Relaxed point defects in AgScSe2O8 (C2/m)

Each is one defect in a periodic cell, named by the atoms that it adds and removes. Nearby atoms may have rearranged, and its site needn't be the most stable one. Unless it was free, the lattice is the bulk crystal's, which may come from another functional.

O in place of one Se atom (Ag8O65Sc8Se15, charge -1, atomic moments summing to 0.9 μB), loosely relaxed in r2SCAN:
96
Lattice="0 -11.2207 0 -8.151 -5.6103 -7.5951 9.0208 -5.6103 -6.9963" pbc="T T T"
Se -0.528 -19.578 -12.694
Se -0.565 -14.003 -12.652
O 0.381 -18.181 -12.588
O 0.263 -12.559 -12.582
O 0.513 -15.242 -12.37
O 0.496 -9.635 -12.416
O 2.577 -11.279 -11.663
O -1.601 -19.531 -11.442
O 2.671 -16.933 -11.364
O -1.625 -13.974 -11.383
Sc -3.618 -19.576 -11.084
Sc 0.669 -16.826 -10.957
Sc -3.636 -14.009 -10.986
Sc 0.668 -11.196 -10.976
O -1.359 -16.762 -10.593
O 2.934 -14.054 -10.567
O -1.387 -11.094 -10.596
O 2.966 -8.514 -10.459
O -3.532 -12.376 -9.672
O 0.809 -18.398 -9.569
O -3.44 -18.109 -9.595
O 0.834 -12.748 -9.566
O 5.071 -18.088 -9.455
O -3.398 -15.447 -9.479
O 0.962 -15.427 -9.395
O 5.113 -12.497 -9.448
O 0.966 -9.853 -9.368
O -3.341 -9.71 -9.411
Se -2.439 -16.797 -9.335
O 5.201 -15.39 -9.263
Se 1.879 -14.028 -9.308
Se -2.461 -11.157 -9.349
Se 1.858 -8.436 -9.251
Se 6.047 -16.802 -9.098
Se 6.122 -11.232 -9.085
O 5.229 -9.824 -9.129
O -5.985 -8.306 -8.041
O -1.742 -16.916 -7.881
O -6.515 -13.734 -7.903
O -1.806 -11.285 -7.875
O 2.52 -13.895 -7.823
O 2.443 -8.276 -7.746
O 6.589 -16.947 -7.56
O 6.788 -11.432 -7.617
Ag -8.122 -11.145 -7.588
Ag -3.654 -8.638 -7.435
Ag 0.502 -16.716 -7.293
Ag 0.476 -11.251 -7.323
Ag 4.763 -13.97 -7.247
Ag 4.713 -8.291 -7.206
Ag 8.781 -16.796 -7.031
O -5.821 -11.017 -7.028
O -1.373 -14.034 -6.945
O -6.294 -5.288 -6.903
O -1.417 -8.615 -6.839
O 2.728 -11.117 -6.667
O 2.767 -5.456 -6.658
Ag -5.207 -14.758 -6.592
O 6.969 -14.122 -6.575
O 6.928 -8.581 -6.527
O -6.095 -6.206 -5.88
O -4.017 -7.602 -5.763
O -4.486 -12.862 -5.561
Se -5.201 -11.34 -5.56
Se -0.841 -13.947 -5.435
Se -0.836 -8.404 -5.33
O 0.012 -6.965 -5.254
O -3.974 -4.28 -5.264
O 0.132 -12.585 -5.234
Se 3.375 -11.183 -5.182
Se 3.386 -5.618 -5.167
O -4.012 -10.28 -5.134
O 0.159 -4.036 -5.105
O 4.319 -12.558 -5.045
O 0.249 -9.633 -5.014
O 4.258 -7.034 -5.039
O 4.357 -9.866 -4.92
O 4.418 -4.351 -4.844
O -1.907 -13.838 -4.182
O -1.9 -8.432 -4.075
Sc -4.018 -8.374 -4.027
O 2.262 -5.661 -3.954
O 2.303 -11.224 -3.923
Sc -3.956 -2.989 -3.88
Sc 0.215 -5.533 -3.69
Sc 0.239 -11.234 -3.648
O -1.79 -5.476 -3.314
O -1.732 -11.177 -3.201
O 2.501 -2.823 -3.177
O 2.496 -8.431 -2.932
O 0.239 -7.142 -2.293
O 0.436 -12.711 -2.116
O 0.441 -9.834 -1.991
O 0.523 -4.179 -2.036
Se 1.24 -8.383 -1.881
Se 1.452 -2.794 -1.898

O in place of one Se atom (Ag8O65Sc8Se15, charge -3, atomic moments summing to 0.9 μB), loosely relaxed in r2SCAN:
96
Lattice="0 -11.2207 0 -8.151 -5.6103 -7.5951 9.0208 -5.6103 -6.9963" pbc="T T T"
Se -0.537 -19.642 -12.695
Se -0.485 -14.086 -12.719
O 0.393 -15.499 -12.579
O 0.295 -9.85 -12.595
O 0.528 -18.404 -12.369
O 0.539 -12.823 -12.408
O 2.606 -11.032 -11.658
O -1.665 -19.654 -11.49
O -1.639 -14.127 -11.538
O 2.691 -16.786 -11.287
Sc 0.754 -11.212 -10.996
Sc 0.701 -16.844 -10.936
O -1.344 -11.278 -10.692
O -1.358 -16.92 -10.618
O 2.929 -13.934 -10.494
O 3.051 -8.368 -10.476
O -3.541 -10.034 -9.825
O -3.482 -15.567 -9.703
O -3.451 -18.229 -9.587
O 0.775 -15.261 -9.575
O -3.341 -12.676 -9.594
O 0.874 -9.655 -9.596
Se -2.465 -11.254 -9.478
O 1.005 -18.223 -9.38
Se -2.494 -16.881 -9.42
O 0.939 -12.591 -9.396
Se 1.834 -14.003 -9.278
O 5.106 -9.92 -9.281
Se 1.924 -8.406 -9.279
O 5.172 -18.189 -9.199
O 5.024 -15.494 -9.231
O 5.167 -12.609 -9.085
Se 6.03 -16.776 -8.971
Se 6.08 -11.229 -8.957
O -5.952 -14.101 -8.101
O -6.109 -8.631 -8.061
O -1.853 -11.059 -7.999
O -1.882 -16.766 -7.927
O 2.421 -14.141 -7.773
O 2.523 -8.519 -7.775
O 6.706 -11.088 -7.462
O 6.615 -16.748 -7.443
Ag -3.729 -14.301 -7.386
Ag 4.706 -14.069 -7.17
Ag 4.776 -8.428 -7.172
Ag 0.283 -5.764 -7.189
Ag 8.888 -16.776 -7.055
Ag 0.24 -11.866 -7.14
O -5.901 -11.334 -6.968
O -1.393 -13.707 -6.866
O -6.16 -5.611 -6.929
O -1.44 -8.337 -6.837
Ag -4.832 -7.406 -6.819
O 2.597 -11.321 -6.714
O 2.595 -5.7 -6.722
O 7.008 -13.848 -6.592
O 7.056 -8.341 -6.621
O -5.966 -4.786 -5.829
Se -5.197 -11.191 -5.51
O -4.305 -9.81 -5.387
O -2.904 -14.956 -5.34
Se -1.264 -14.167 -5.266
Se -0.862 -8.529 -5.347
Se 3.289 -5.602 -5.26
O -4.194 -12.484 -5.245
Se 3.271 -11.253 -5.244
O 0.015 -9.949 -5.22
O -0.295 -4.348 -5.153
O 4.222 -4.22 -5.154
O 4.225 -9.881 -5.11
O -3.851 -6.886 -5.142
O 0.095 -12.97 -5.008
O 4.296 -12.557 -5.022
O 0.212 -7.262 -5.039
O 4.307 -6.906 -5.023
O -1.886 -8.55 -4.057
O 2.223 -11.247 -3.97
O 2.227 -5.555 -3.999
Sc -3.971 -8.223 -3.91
Sc -3.849 -14.042 -3.824
O -1.798 -13.691 -3.685
Sc 0.121 -11.457 -3.727
Sc 0.165 -5.694 -3.675
Sc 4.491 -8.438 -3.56
Sc 4.464 -2.832 -3.522
O 2.481 -8.404 -3.231
O 2.444 -2.8 -3.174
O -1.795 -11.078 -3.099
O -1.79 -5.693 -3.132
O 0.376 -4.173 -2.168
O 0.476 -9.808 -2.144
O 0.484 -12.671 -1.978
O 0.488 -7.1 -2.05
Se 1.437 -8.477 -1.941
Se 1.359 -2.862 -1.936
Ag 0.01 -5.73 -0.025

Ag in place of one O atom (Ag9O63Sc8Se16, charge +1), loosely relaxed in r2SCAN:
96
Lattice="0 -11.2207 0 -8.151 -5.6103 -7.5951 9.0208 -5.6103 -6.9963" pbc="T T T"
Se -0.546 -19.644 -12.698
Se -0.54 -14.017 -12.702
O 0.413 -12.647 -12.57
O 0.405 -9.794 -12.567
O 0.452 -18.323 -12.481
O 0.45 -15.342 -12.482
O -1.603 -19.648 -11.425
O 2.679 -16.833 -11.36
O -1.602 -14.004 -11.434
O 2.651 -11.215 -11.447
Sc -3.627 -14.001 -11.072
Sc -3.627 -8.436 -11.065
Sc 0.677 -16.832 -10.968
Sc 0.683 -11.218 -10.98
O -1.4 -16.828 -10.659
O -1.382 -11.216 -10.583
O 2.879 -14.005 -10.497
O 2.883 -8.434 -10.493
O -3.467 -18.132 -9.516
O -3.453 -15.506 -9.507
O 0.809 -12.69 -9.476
O -3.436 -12.56 -9.53
O -3.424 -9.865 -9.512
O 0.816 -9.751 -9.471
O 0.84 -18.284 -9.45
O 5.022 -18.171 -9.356
Se -2.413 -16.824 -9.368
O 0.841 -15.379 -9.45
O 5.026 -15.477 -9.35
Se 1.792 -14.021 -9.254
O 5.116 -12.56 -9.305
Se -2.454 -11.218 -9.335
O 5.126 -9.873 -9.298
Se 1.796 -8.417 -9.251
Se 5.955 -16.826 -9.076
Se 6.062 -11.221 -9.014
Ag -5.463 -16.833 -8.45
O -5.995 -14.411 -8.01
O -5.995 -8.032 -8.016
O -1.738 -16.832 -7.899
O 2.427 -13.996 -7.762
O -1.822 -11.232 -7.838
O 2.428 -8.436 -7.757
O 6.472 -16.829 -7.538
O 6.59 -11.227 -7.482
Ag -3.675 -13.901 -7.392
Ag -3.677 -8.526 -7.381
Ag 0.444 -11.224 -7.323
Ag 0.478 -5.619 -7.252
Ag 4.669 -14.026 -7.158
Ag 4.676 -8.413 -7.164
O -5.907 -11.218 -7.085
Ag 8.757 -16.841 -7.029
Ag 8.881 -11.224 -6.918
O -1.4 -14.142 -6.842
O -1.396 -8.302 -6.848
O 6.921 -13.993 -6.572
O 2.606 -11.219 -6.556
O 6.929 -8.444 -6.577
O 2.689 -5.594 -6.642
Se -5.25 -5.606 -5.702
Se -5.247 -11.222 -5.601
O -4.279 -12.566 -5.391
O -4.28 -9.878 -5.387
O -4.268 -6.949 -5.365
O -4.259 -4.273 -5.359
Se -0.873 -14.068 -5.311
Se -0.872 -8.381 -5.316
Se 3.355 -5.611 -5.166
O 0.061 -12.7 -5.114
Se 3.298 -11.221 -5.094
O 0.054 -9.754 -5.118
O 0.113 -7.083 -4.971
O 4.32 -6.959 -4.989
O 4.332 -4.273 -4.969
O 0.107 -4.15 -4.97
O 4.275 -12.561 -4.927
O 4.282 -9.887 -4.923
O -2.049 -14.018 -4.155
O -2.053 -8.423 -4.166
Sc -4.107 -14.064 -3.863
Sc -4.111 -8.372 -3.866
O 2.302 -5.614 -3.889
O 2.237 -11.221 -3.806
Sc 0.132 -11.225 -3.654
Sc 0.281 -5.616 -3.478
O -1.855 -11.217 -3.21
O 2.471 -8.436 -3.107
O -1.731 -5.613 -3.132
O 2.469 -2.789 -3.111
O 0.348 -12.684 -2.088
O 0.357 -9.767 -2.087
O 0.543 -7.074 -1.866
O 0.545 -4.154 -1.869
Se 1.408 -2.737 -1.853
Se 1.41 -8.487 -1.849

Ag in place of one O atom (Ag9O63Sc8Se16, charge -1), loosely relaxed in r2SCAN:
96
Lattice="0 -11.2207 0 -8.151 -5.6103 -7.5951 9.0208 -5.6103 -6.9963" pbc="T T T"
Se -0.538 -19.68 -12.704
Se -0.481 -14.023 -12.706
O 0.384 -9.863 -12.563
O 0.484 -15.379 -12.549
O 0.51 -12.697 -12.486
O 0.501 -18.404 -12.434
O -1.653 -19.683 -11.49
O -1.58 -14.028 -11.476
O 2.727 -16.83 -11.363
O 2.655 -11.175 -11.172
Sc 0.729 -16.868 -11.021
Sc 0.662 -11.223 -10.917
O -1.312 -16.761 -10.745
O -1.392 -11.264 -10.588
O 2.888 -14.023 -10.467
O 2.866 -8.396 -10.488
O -3.336 -18.122 -9.705
O -3.38 -15.469 -9.619
O -3.446 -12.607 -9.563
O -3.47 -9.918 -9.583
Se -2.367 -16.805 -9.485
O 0.833 -15.398 -9.493
O 0.767 -9.706 -9.461
O 0.854 -18.253 -9.414
O 0.799 -12.718 -9.428
Se -2.497 -11.24 -9.363
O 5.067 -9.968 -9.387
O 5.071 -18.271 -9.277
O 5.027 -15.584 -9.34
Se 1.784 -14.057 -9.238
O 5.1 -12.669 -9.154
Se 1.789 -8.407 -9.239
Se 6.042 -11.289 -9.057
Se 5.989 -16.902 -9.031
Ag -5.512 -16.499 -8.38
O -6.006 -14.338 -8.16
O -1.745 -16.818 -7.986
O -5.555 -7.342 -7.954
O -1.871 -11.225 -7.867
O 2.446 -8.455 -7.758
O 2.409 -14.065 -7.743
O 6.51 -16.842 -7.496
O 6.619 -11.141 -7.549
Ag -3.701 -14.071 -7.396
Ag -3.589 -8.179 -7.371
Ag 0.362 -11.3 -7.271
Ag 4.738 -8.532 -7.189
Ag 0.434 -5.842 -7.214
Ag 4.703 -14.08 -7.146
O -5.886 -11.19 -7.082
Ag 8.843 -5.689 -7.008
O -1.423 -13.898 -6.904
O -1.414 -8.394 -6.808
O 2.594 -11.185 -6.652
O 2.7 -5.679 -6.74
O 7.002 -13.998 -6.608
O 7.017 -8.374 -6.595
Se -5.2 -11.202 -5.61
Se -5.346 -5.654 -5.525
Se -0.889 -14.108 -5.384
O -4.243 -12.554 -5.394
O -4.255 -9.855 -5.383
O -4.415 -4.215 -5.394
Se -0.864 -8.547 -5.276
O -0.067 -4.329 -5.29
Se 3.293 -11.227 -5.19
Se 3.335 -5.615 -5.248
O -0.041 -9.992 -5.149
O -4.205 -6.827 -5.071
O 4.28 -4.248 -5.081
O 0.157 -12.873 -4.993
O 4.229 -12.595 -5.041
O 4.307 -9.905 -5.015
O 4.349 -6.93 -5.032
O 0.156 -7.293 -4.924
O -2.085 -14.114 -4.245
O -2.06 -8.571 -4.135
O 2.268 -5.591 -4.003
O 2.257 -11.204 -3.897
Sc -4.114 -2.866 -3.876
Sc -4.078 -8.415 -3.802
Sc 4.527 -8.384 -3.555
Sc 0.207 -11.403 -3.499
Sc 0.205 -5.504 -3.52
Sc 4.38 -2.837 -3.484
O -1.866 -5.816 -3.266
O -1.834 -11.331 -3.173
O 2.484 -8.399 -3.234
O 2.523 -2.762 -2.828
O 0.29 -9.626 -2.273
O 0.238 -4.078 -2.3
Se 1.383 -8.406 -2.003
O 0.499 -12.597 -1.865
O 0.596 -6.967 -1.917
Se 1.529 -2.749 -1.428
Ag -0.032 -5.139 -0.23

Ag in place of one O atom (Ag9O63Sc8Se16, charge -3), loosely relaxed in r2SCAN:
96
Lattice="0 -11.2207 0 -8.151 -5.6103 -7.5951 9.0208 -5.6103 -6.9963" pbc="T T T"
Se -0.655 -19.62 -12.698
Se -0.587 -14.037 -12.681
O 0.363 -18.307 -12.607
O 0.32 -9.775 -12.571
O 0.414 -15.375 -12.541
O 0.393 -12.701 -12.502
O 2.6 -11.198 -11.496
O -1.618 -19.612 -11.373
O 2.656 -16.917 -11.416
O -1.619 -14.095 -11.41
Sc 0.571 -16.871 -11.052
Sc 0.627 -11.238 -11.022
Sc -3.708 -14.064 -10.915
Sc 4.895 -14.036 -10.819
Sc -3.676 -8.235 -10.784
O -1.381 -11.195 -10.613
O 2.859 -13.983 -10.468
O 2.982 -8.571 -10.527
O -1.279 -16.903 -10.418
O 0.941 -18.385 -9.659
O -3.817 -15.35 -9.597
O 0.81 -15.385 -9.518
O 0.773 -12.685 -9.472
O -3.429 -9.904 -9.484
O 0.895 -9.835 -9.471
O 4.953 -15.605 -9.375
O -3.325 -12.572 -9.388
Se 1.726 -14.034 -9.272
Se -2.404 -11.2 -9.305
O 5.133 -9.971 -9.315
Se 1.854 -8.484 -9.331
O 5.033 -18.291 -9.241
O 5.133 -12.646 -9.213
O -3.15 -7.026 -9.201
Se 6.118 -11.297 -9.068
Se 5.933 -16.899 -9.01
Se -2.003 -16.921 -8.847
Ag -5.228 -16.82 -8.735
O -6.42 -14.381 -8.072
O -1.628 -11.139 -7.882
O -6.595 -8.44 -7.923
O 2.319 -14.044 -7.757
O 2.433 -8.401 -7.812
O -0.897 -6.417 -7.837
O 6.773 -11.237 -7.591
Ag -7.991 -10.816 -7.619
O 6.419 -16.814 -7.468
Ag -3.775 -14.418 -7.541
Ag -4.311 -8.361 -7.521
Ag 1.057 -5.8 -7.254
Ag 0.568 -11.248 -7.206
Ag 4.528 -13.993 -7.095
O -5.712 -11.432 -7.087
Ag 4.642 -8.265 -7.079
Ag 8.892 -16.514 -6.949
O -1.524 -13.926 -6.774
O 3.187 -5.521 -6.787
O 2.84 -11.349 -6.712
O -1.962 -8.526 -6.711
O 6.77 -14.047 -6.554
O 6.904 -8.419 -6.569
Se -5.286 -5.64 -5.745
Se -5.178 -11.295 -5.563
O -4.35 -9.86 -5.388
O -4.295 -4.275 -5.402
Se -0.866 -14.044 -5.293
O -0.182 -9.925 -5.264
Se -1.106 -8.54 -5.343
O -4.296 -6.935 -5.262
O -4.13 -12.544 -5.227
Se 3.388 -11.133 -5.188
Se 3.565 -5.487 -5.187
O 0.043 -4.206 -5.191
O 4.252 -9.712 -5.105
O -0.071 -7.257 -5.092
O 0.115 -12.757 -4.929
O 4.347 -4.059 -4.879
O 4.384 -12.402 -4.788
O 4.521 -6.783 -4.84
O 2.234 -5.558 -4.236
O -1.988 -14.135 -4.073
O 2.205 -11.035 -4.057
O -2.134 -8.551 -4.031
Sc -4.02 -2.905 -3.84
Sc 0.247 -5.666 -3.658
Sc 0.194 -11.126 -3.445
O -1.835 -5.731 -3.33
O -1.867 -11.374 -3.118
O 2.365 -8.125 -3.129
O 2.537 -2.626 -2.775
O 0.018 -9.255 -2.556
O 0.587 -4.384 -2.207
Se 1.217 -8.297 -1.953
O 0.477 -6.821 -1.868
Se 1.031 -2.706 -1.922
O 0.872 -11.628 -1.708

Ag in place of one O atom (Ag9O63Sc8Se16, charge -2, atomic moments summing to 0.9 μB), loosely relaxed in r2SCAN:
96
Lattice="0 -11.2207 0 -8.151 -5.6103 -7.5951 9.0208 -5.6103 -6.9963" pbc="T T T"
Se -0.608 -19.614 -12.683
Se -0.575 -14.025 -12.675
O 0.39 -18.288 -12.584
O 0.374 -9.76 -12.559
O 0.412 -15.371 -12.528
O 0.416 -12.693 -12.504
O -1.577 -19.609 -11.355
O 2.644 -16.906 -11.381
O -1.614 -14.068 -11.406
O 2.628 -11.21 -11.446
Sc 0.557 -16.849 -11.006
Sc 0.651 -11.236 -11.007
Sc -3.7 -14.044 -10.909
Sc 4.883 -14.035 -10.831
Sc -3.595 -8.222 -10.781
O -1.371 -11.193 -10.616
O 2.86 -13.992 -10.46
O 2.957 -8.549 -10.519
O -1.314 -16.889 -10.403
O 0.929 -18.366 -9.611
O -3.865 -15.3 -9.553
O 0.793 -15.36 -9.495
O -3.391 -9.872 -9.476
O 0.878 -9.817 -9.456
O 4.967 -15.61 -9.389
O 0.793 -12.67 -9.445
O -3.346 -12.539 -9.388
Se 1.738 -14.027 -9.253
Se -2.389 -11.194 -9.306
O 5.11 -9.982 -9.322
Se 1.845 -8.472 -9.305
O 5.049 -18.3 -9.244
O 5.15 -12.663 -9.221
O -3.194 -6.995 -9.18
Se 6.103 -11.296 -9.07
Se 5.945 -16.907 -9.044
Ag -5.301 -16.816 -9.049
Se -2.044 -16.881 -8.833
O -6.426 -14.361 -8.068
O -1.619 -11.143 -7.88
O -6.375 -8.48 -7.872
O 2.445 -8.41 -7.793
O -0.936 -6.355 -7.815
O 2.344 -14.047 -7.744
O 6.75 -11.235 -7.587
Ag -8.079 -10.954 -7.586
O 6.492 -16.807 -7.521
Ag -3.858 -14.314 -7.522
Ag -4.108 -8.485 -7.448
Ag 0.598 -11.243 -7.251
Ag 1.051 -5.773 -7.27
Ag 4.557 -13.986 -7.086
O -5.784 -11.436 -7.069
Ag 4.656 -8.283 -7.075
Ag 8.852 -16.459 -7.014
O -1.559 -13.951 -6.809
O 3.16 -5.496 -6.755
O 2.864 -11.357 -6.721
O -1.875 -8.537 -6.747
O 6.918 -8.408 -6.565
O 6.806 -14.052 -6.532
Se -5.298 -5.651 -5.73
Se -5.219 -11.304 -5.554
O -4.358 -9.883 -5.386
O -4.315 -4.28 -5.418
Se -0.91 -14.064 -5.327
O -0.131 -9.892 -5.265
Se -1.078 -8.517 -5.346
O -4.285 -6.935 -5.266
O -4.171 -12.562 -5.247
Se 3.388 -11.139 -5.192
Se 3.545 -5.464 -5.158
O 0.015 -4.213 -5.204
O 4.228 -9.711 -5.076
O -0.056 -7.23 -5.077
O 0.082 -12.774 -4.972
O 4.343 -4.041 -4.86
O 4.388 -12.392 -4.76
O 4.499 -6.764 -4.821
O 2.219 -5.528 -4.186
O -2.018 -14.136 -4.098
O 2.165 -11.072 -4.086
O -2.12 -8.556 -4.055
Sc -4.056 -2.924 -3.853
Sc 0.226 -5.648 -3.68
Sc 0.135 -11.153 -3.587
O -1.829 -5.706 -3.318
O -1.876 -11.38 -3.184
O 2.334 -8.14 -3.159
O 2.543 -2.661 -2.837
O 0.058 -9.389 -2.469
O 0.505 -4.294 -2.15
Se 1.215 -8.312 -1.964
O 0.43 -6.848 -1.919
O 0.776 -11.851 -1.758
Se 1.18 -2.731 -1.822

Ag in place of one Sc atom (Ag9O64Sc7Se16, charge -2), loosely relaxed in r2SCAN:
96
Lattice="0 -11.2207 0 -8.151 -5.6103 -7.5951 9.0208 -5.6103 -6.9963" pbc="T T T"
Se -0.505 -19.599 -12.793
Se -0.504 -14.066 -12.798
O 0.5 -20.888 -12.733
O 0.507 -12.782 -12.75
O 0.414 -18.221 -12.507
O 0.411 -15.444 -12.508
O -1.604 -19.647 -11.539
O -1.6 -14.005 -11.541
O 2.691 -16.83 -11.323
O 2.877 -11.22 -11.299
Sc -3.586 -13.998 -11.065
Sc -3.589 -8.442 -11.065
Sc 0.65 -16.833 -10.951
Ag 0.642 -11.232 -10.951
Sc 4.897 -13.999 -10.819
Sc 4.898 -8.44 -10.82
O -1.39 -16.827 -10.571
O -1.593 -11.216 -10.609
O 2.911 -8.431 -10.35
O 2.91 -14.012 -10.348
O -3.446 -18.173 -9.554
O -3.441 -15.48 -9.546
O -3.591 -12.584 -9.5
O -3.594 -9.854 -9.499
O 0.879 -18.228 -9.398
O 0.892 -15.447 -9.391
O 5.143 -18.165 -9.323
Se -2.483 -16.829 -9.337
O 5.147 -15.488 -9.316
O 5.143 -12.555 -9.303
Se -2.6 -11.217 -9.336
O 5.149 -9.878 -9.301
O 0.797 -12.781 -9.16
O 0.802 -9.672 -9.162
Se 6.111 -16.829 -9.103
Se 1.805 -14.067 -9.099
Se 6.113 -11.219 -9.1
Se 1.802 -8.38 -9.106
O -6.15 -14.029 -8.037
O -6.153 -8.419 -8.037
O -1.851 -16.834 -7.845
O -1.982 -11.217 -7.831
O 6.771 -16.833 -7.623
O 2.527 -14.201 -7.64
O 6.77 -11.222 -7.625
O 2.52 -8.237 -7.646
Ag -8.07 -5.604 -7.539
Ag -3.861 -14.028 -7.444
Ag 0.371 -11.224 -7.359
Ag -3.863 -8.406 -7.444
Ag 0.448 -16.837 -7.305
Ag 4.723 -14.025 -7.147
Ag 4.716 -8.415 -7.147
O -5.715 -5.612 -7.072
O -5.855 -11.219 -7.05
O -1.569 -14.023 -6.86
O -1.568 -8.41 -6.86
O 6.919 -13.854 -6.654
O 2.7 -11.213 -6.675
O 6.913 -8.592 -6.655
O 2.697 -5.61 -6.672
Se -5.23 -11.22 -5.555
Se -5.115 -5.611 -5.559
Se -0.943 -14.019 -5.368
Se -0.943 -8.421 -5.367
O -4.124 -6.974 -5.384
O -4.124 -4.246 -5.385
O -4.271 -12.567 -5.341
O -4.27 -9.875 -5.337
O 0.04 -12.686 -5.165
Se 3.352 -11.22 -5.191
O 0.038 -9.756 -5.169
O 0.03 -7.078 -5.156
Se 3.348 -5.61 -5.194
O 0.026 -4.144 -5.16
O 4.312 -12.563 -4.975
O 4.321 -9.885 -4.965
O 4.312 -6.95 -4.989
O 4.314 -4.272 -4.989
O -2.042 -14 -4.135
O -2.041 -8.439 -4.134
O 2.247 -11.22 -3.959
O 2.251 -5.609 -3.957
Sc 0.218 -11.22 -3.654
Sc 0.218 -5.61 -3.653
O -1.811 -11.219 -3.344
O -1.814 -5.611 -3.345
O 2.482 -8.439 -3.167
O 2.479 -2.781 -3.167
O 0.398 -12.684 -2.138
O 0.397 -9.753 -2.142
O 0.413 -7.076 -2.145
O 0.407 -4.141 -2.149
Se 1.381 -8.422 -1.937
Se 1.378 -2.798 -1.936
Ag 0 -5.612 0

Ag in place of one Sc atom (Ag9O64Sc7Se16, charge -1, atomic moments summing to 1 μB), loosely relaxed in r2SCAN:
96
Lattice="0 -11.2207 0 -8.151 -5.6103 -7.5951 9.0208 -5.6103 -6.9963" pbc="T T T"
Se -0.494 -19.577 -12.808
O 0.515 -20.867 -12.746
Se -0.507 -14.03 -12.726
O 0.471 -12.697 -12.666
O 0.423 -18.198 -12.526
O 0.448 -15.38 -12.475
O -1.579 -19.639 -11.545
O -1.583 -13.994 -11.463
O 2.691 -16.834 -11.319
O 2.771 -11.248 -11.202
Sc -3.595 -14.01 -11.059
Sc -3.571 -8.431 -11.089
Sc 0.652 -16.832 -10.95
Ag 0.651 -11.22 -10.949
Sc 4.903 -19.651 -10.828
Sc 4.879 -14.009 -10.8
O -1.468 -11.192 -10.693
O -1.387 -16.828 -10.578
O 2.891 -8.447 -10.426
O 2.886 -14.022 -10.349
O -3.439 -18.18 -9.557
O -3.444 -15.489 -9.544
O -3.454 -12.554 -9.539
O -3.444 -9.856 -9.525
O 0.853 -18.285 -9.424
O 0.883 -15.465 -9.373
Se -2.457 -11.21 -9.373
O 5.12 -18.178 -9.311
Se -2.476 -16.834 -9.339
O 5.12 -15.5 -9.314
O 5.135 -12.541 -9.304
O 5.136 -9.862 -9.296
O 0.786 -12.796 -9.154
O 0.835 -9.747 -9.23
Se 1.81 -8.412 -9.168
Se 6.084 -16.837 -9.09
Se 1.796 -14.085 -9.091
Se 6.105 -11.204 -9.096
O -6.138 -14.023 -8.027
O -6.128 -8.418 -8.033
O -1.787 -11.218 -7.897
O -1.842 -16.84 -7.848
O 2.521 -8.314 -7.704
O 6.708 -16.838 -7.593
O 2.518 -14.204 -7.634
O 6.757 -11.189 -7.618
Ag -3.862 -14.026 -7.446
Ag -3.862 -8.414 -7.447
Ag 0.483 -11.224 -7.309
Ag 0.453 -5.634 -7.298
Ag 4.723 -14.025 -7.148
Ag 4.723 -8.414 -7.147
O -5.864 -11.214 -7.049
Ag 9.013 -11.199 -7.002
O -5.921 -5.612 -7
Ag 8.982 -5.608 -6.991
O -1.585 -14.029 -6.868
O -1.594 -8.412 -6.863
O 6.93 -13.847 -6.667
O 2.756 -11.211 -6.705
O 2.707 -5.642 -6.681
O 6.925 -8.515 -6.591
Se -5.235 -11.217 -5.556
Se -5.256 -5.621 -5.521
Se -0.95 -14.024 -5.378
Se -0.967 -8.417 -5.369
O -4.27 -6.975 -5.368
O -4.26 -4.276 -5.352
O -4.268 -12.562 -5.347
O -4.275 -9.871 -5.336
O 0.022 -12.684 -5.167
Se 3.374 -11.213 -5.206
O 0.009 -9.755 -5.163
O 0.011 -7.079 -5.16
Se 3.354 -5.626 -5.199
O 0.025 -4.142 -5.166
O 4.336 -12.551 -4.98
O 4.338 -9.873 -4.981
O 4.322 -6.968 -4.996
O 4.323 -4.288 -4.99
O -2.059 -14.021 -4.154
O -2.074 -8.418 -4.144
O 2.248 -11.21 -3.995
O 2.254 -5.623 -3.964
Sc 0.217 -11.22 -3.652
Sc 0.217 -5.61 -3.653
O -1.814 -11.23 -3.307
O -1.82 -5.597 -3.339
O 2.512 -2.803 -3.156
O 2.497 -8.42 -3.144
O 0.426 -12.686 -2.142
O 0.411 -9.755 -2.138
O 0.41 -7.076 -2.138
O 0.423 -4.141 -2.145
Se 1.383 -8.416 -1.924
Se 1.401 -2.803 -1.934
